Relaxed point defects in Be4B (P4/nmm)

Each is one defect in a periodic cell, named by the atoms that it adds and removes. Nearby atoms may have rearranged, and its site needn't be the most stable one. Unless it was free, the lattice is the bulk crystal's, which may come from another functional.

One interstitial H atom (B8Be32H), relaxed in r2SCAN with the lattice free:
41
Lattice="6.7101 0 0 6.7101 6.7101 0 -16.7753 -16.7753 7.0274" pbc="T T T"
Be 2.514 0.839 0.016
Be 5.88 0.839 0.016
Be 4.197 2.511 0.021
Be 7.552 2.511 0.016
Be 5.88 4.194 0.021
Be 9.224 4.194 0.021
Be 7.552 5.877 0.016
Be 10.907 5.877 0.021
B -2.513 -2.516 1.188
B 0.842 -2.516 1.211
B 0.842 0.839 1.173
B 4.197 0.839 1.211
Be -2.513 -4.187 2.153
Be 0.842 -4.207 2.162
Be -0.842 -2.516 2.153
Be 2.526 -2.516 2.153
Be 0.842 -0.825 2.162
Be 4.197 -0.844 2.153
Be 2.506 0.839 2.162
Be 5.888 0.839 2.162
Be -5.868 -5.871 3.389
Be -2.513 -5.871 3.389
Be -2.513 -2.516 3.39
Be 0.842 -2.516 3.389
Be -7.559 -7.562 3.652
Be -4.177 -7.562 3.652
Be -4.177 -4.18 3.652
Be -0.849 -4.18 3.652
H -5.868 -5.871 4.842
Be -5.868 -10.88 4.913
Be -9.223 -10.842 4.899
Be -7.607 -9.226 4.899
Be -4.129 -9.226 4.899
Be -5.868 -7.572 4.913
Be -2.513 -7.61 4.899
Be -4.167 -5.871 4.913
Be -0.859 -5.871 4.913
B -10.894 -10.897 5.86
B -7.553 -10.897 5.86
B -7.553 -7.555 5.86
B -4.184 -7.555 5.86
